Relaxed structures: Fm-3m Co2MnGe(110) on C2/c ZrMo2O8(001)

2 cells of Co2MnGe(110) on 1 of ZrMo2O8(001), with [1-12] along [1-10]; the film is strained by +1.2% and −2.1% in the plane and +0.4% along its normal. The learned potential PET-MAD placed the film on the substrate, for up to three pairs of terminations. DFT then relaxed up to 6 Å on each side of the interface, with the rest of the substrate held and the rest of the film rigid, and the same atoms of each slab alone.

The interface (24 Co, 12 Ge, 12 Mn, 12 Mo, 48 O and 6 Zr atoms), relaxed in r2SCAN+rVV10:
114
Lattice="6.9537 0 0 2.5202 6.481 0 0 0 44.8" pbc="T T F"
O 4.474 0.001 7.299
O 7.08 1.477 7.468
O 8.525 4.081 8.085
O 5.857 3.843 8.252
O 4.037 5.753 8.27
Zr 8.943 6.142 8.536
Mo 5.728 6.415 8.546
Mo 7.239 2.905 8.567
O 2.803 1.538 8.924
O 7.09 5.941 9.739
O 6.605 1.325 9.785
O 7.4 3.368 10.519
O 2.419 5.29 10.557
O 3.978 3.043 11.155
O 5.205 5.462 11.345
Mo 6.64 1.821 11.676
Mo 3.69 4.602 11.713
Zr 7.308 5.13 11.708
O 5.271 0.741 11.973
O 0.993 0.944 12.274
O 6.466 3.333 12.763
O 2.004 4.552 12.876
O 4.188 4.441 13.651
O 6.68 5.66 13.764
O 2.688 1.522 14.313
O 5.378 1.754 14.585
Zr 5.841 3.804 14.84
Mo 2.485 4.364 14.791
Mo 4.015 0.654 14.889
O 7.919 3.492 15.096
O 9.11 5.916 15.367
O 3.807 3.694 15.917
O 5.846 5.575 16.03
O 4.014 1.17 16.805
O 6.053 3.051 16.918
O 0.75 0.829 17.468
O 1.94 3.253 17.739
Mo 5.845 6.091 17.945
Mo 7.375 2.381 18.044
Zr 4.019 2.941 17.995
O 4.482 4.991 18.25
O 7.172 5.223 18.522
O 3.18 1.085 19.071
O 5.671 2.304 19.184
O 0.902 2.193 19.959
O 3.394 3.412 20.072
O 8.894 5.835 20.457
O 4.6 5.985 20.939
Mo 6.14 2.156 21.083
Mo 3.185 4.922 21.126
Zr 2.555 1.55 21.199
O 4.625 1.297 21.459
O 5.892 3.704 21.692
O 7.456 1.449 22.181
O 2.404 3.394 22.256
O 3.057 5.462 23.022
O 2.701 0.877 23.372
Zr 0.703 0.738 24.175
O 5.606 1.116 24.226
Mo 2.376 3.918 24.166
O 7.871 2.948 24.477
O 3.739 2.984 24.674
Mo 3.984 0.77 24.894
O 6.577 5.511 25.195
O 2.437 5.364 25.314
O 2.009 0.854 25.753
Mn 6.864 5.434 27.128
Mn 2.144 2.258 27.174
Co 2.302 4.754 27.238
Co 4.431 1.431 27.316
Co 6.723 2.998 27.355
Ge 4.508 3.83 27.378
Co 4.533 6.293 27.398
Ge 6.62 0.647 27.494
Ge 7.975 3.873 29.239
Ge 3.231 0.626 29.315
Co 0.954 1.459 29.341
Co 3.273 3.054 29.304
Co 5.7 4.686 29.322
Mn 3.384 5.484 29.328
Co 8.001 6.263 29.344
Mn 5.587 2.252 29.363
Ge 6.702 0.625 31.327
Co 4.406 1.431 31.329
Mn 2.118 2.251 31.333
Co 6.786 3.06 31.327
Ge 4.485 3.866 31.322
Co 2.189 4.674 31.313
Mn 6.849 5.478 31.34
Co 4.557 6.294 31.322
Ge 3.223 0.626 33.328
Co 0.93 1.437 33.328
Mn 5.591 2.247 33.328
Co 3.299 3.057 33.328
Ge 7.96 3.867 33.328
Co 5.667 4.677 33.328
Mn 3.375 5.487 33.328
Co 8.036 6.297 33.328
Ge 6.7 0.626 35.341
Co 4.407 1.437 35.341
Mn 2.115 2.247 35.341
Co 6.776 3.057 35.341
Ge 4.483 3.867 35.341
Co 2.19 4.677 35.341
Mn 6.852 5.487 35.341
Co 4.559 6.297 35.341
Ge 3.223 0.626 37.355
Co 0.93 1.437 37.355
Mn 5.591 2.247 37.355
Co 3.299 3.057 37.355
Ge 7.96 3.867 37.355
Co 5.667 4.677 37.355
Mn 3.375 5.487 37.355
Co 8.036 6.297 37.355

The strained slab of Fm-3m Co2MnGe(110) alone (24 Co, 12 Ge and 12 Mn atoms), relaxed in r2SCAN+rVV10:
48
Lattice="6.9537 0 0 2.5202 6.481 0 0 0 24" pbc="T T F"
Ge 6.379 0.522 6.999
Co 4.139 1.368 7.005
Mn 1.794 2.142 6.98
Co 6.402 2.916 7.005
Ge 4.162 3.762 6.999
Co 1.923 4.609 7.005
Mn 6.531 5.383 6.98
Co 4.185 6.156 7.005
Ge 2.902 0.522 8.973
Co 0.612 1.334 9.011
Mn 5.271 2.142 9.011
Co 2.976 2.951 9.011
Ge 7.639 3.762 8.973
Co 5.349 4.574 9.011
Mn 3.054 5.383 9.011
Co 7.713 6.191 9.011
Ge 6.379 0.522 11.007
Co 4.084 1.331 11.003
Mn 1.794 2.142 11.008
Co 6.457 2.954 11.003
Ge 4.162 3.762 11.007
Co 1.867 4.571 11.003
Mn 6.531 5.383 11.008
Co 4.24 6.194 11.003
Ge 2.902 0.522 13.007
Co 0.61 1.332 13.007
Mn 5.271 2.142 13.007
Co 2.978 2.952 13.007
Ge 7.639 3.763 13.007
Co 5.346 4.573 13.007
Mn 3.054 5.383 13.007
Co 7.715 6.193 13.007
Ge 6.379 0.522 15.02
Co 4.086 1.332 15.02
Mn 1.794 2.142 15.02
Co 6.455 2.952 15.02
Ge 4.162 3.763 15.02
Co 1.87 4.573 15.02
Mn 6.531 5.383 15.02
Co 4.238 6.193 15.02
Ge 2.902 0.522 17.034
Co 0.61 1.332 17.034
Mn 5.271 2.142 17.034
Co 2.978 2.952 17.034
Ge 7.639 3.763 17.034
Co 5.346 4.573 17.034
Mn 3.054 5.383 17.034
Co 7.715 6.193 17.034
